Relaxed structures: I4/mmm In(110) on Fm-3m Pt(111)

3 cells of In(110) on 5 of Pt(111), with [001] along [1-21]; the film is strained by +2.1% and −0.8% in the plane and −1.1% along its normal. The learned potential PET-MAD placed the film on the substrate, for up to three pairs of terminations. DFT then relaxed up to 6 Å on each side of the interface, with the rest of the substrate held and the rest of the film rigid, and the same atoms of each slab alone.

The interface (In15Pt30), relaxed in r2SCAN+rVV10:
45
Lattice="0 4.8199 0 -6.9569 -2.4099 0 0 0 35.84" pbc="T T F"
Pt -5.564 -1.602 6.557
Pt -6.955 0.808 6.557
Pt -4.172 0.808 6.557
Pt -1.389 0.808 6.557
Pt -2.781 3.218 6.557
Pt -6.956 -0.803 8.848
Pt -4.173 -0.803 8.848
Pt -5.565 1.607 8.848
Pt -2.782 1.607 8.848
Pt -1.391 4.017 8.848
Pt -5.566 0 11.1
Pt -2.783 0 11.1
Pt 0 0 11.1
Pt -4.174 2.41 11.1
Pt -1.391 2.41 11.1
Pt -5.576 -1.642 13.336
Pt -4.184 0.769 13.339
Pt -1.4 0.771 13.341
Pt -2.79 3.181 13.334
Pt -0.009 3.178 13.342
Pt -4.189 -0.849 15.588
Pt -0.012 1.541 15.602
Pt -5.59 1.551 15.597
Pt -2.789 1.552 15.593
Pt -1.408 3.953 15.6
Pt -5.563 -0.047 17.924
Pt -2.806 -0.041 17.92
Pt -0.022 0.014 17.94
Pt -4.192 2.337 17.859
Pt -1.391 2.424 17.93
In -4.143 -1.099 20.107
In -6.56 1.031 20.162
In -1.719 1.014 20.154
In -4.085 1.356 22.322
In -6.364 -1.16 22.461
In -1.778 3.641 22.462
In -4.061 -1.241 24.793
In -6.38 1.169 24.793
In -1.742 1.169 24.793
In -6.38 -1.247 27.096
In -4.061 1.163 27.096
In -1.742 3.573 27.096
In -4.06 -1.242 29.423
In -6.379 1.168 29.423
In -1.741 1.168 29.423

The strained slab of I4/mmm In(110) alone (In15), relaxed in r2SCAN+rVV10:
15
Lattice="0 4.8199 0 -6.9569 -2.4099 0 0 0 22.4" pbc="T T F"
In -4.069 -1.123 6.541
In -6.385 1.284 6.543
In -1.742 1.281 6.542
In -6.385 -1.138 8.845
In -4.065 1.274 8.84
In -1.749 3.68 8.841
In -4.065 -1.158 11.201
In -6.384 1.252 11.201
In -1.746 1.252 11.201
In -6.384 -1.164 13.504
In -4.065 1.246 13.504
In -1.746 3.656 13.504
In -4.064 -1.159 15.831
In -6.383 1.251 15.831
In -1.745 1.251 15.831
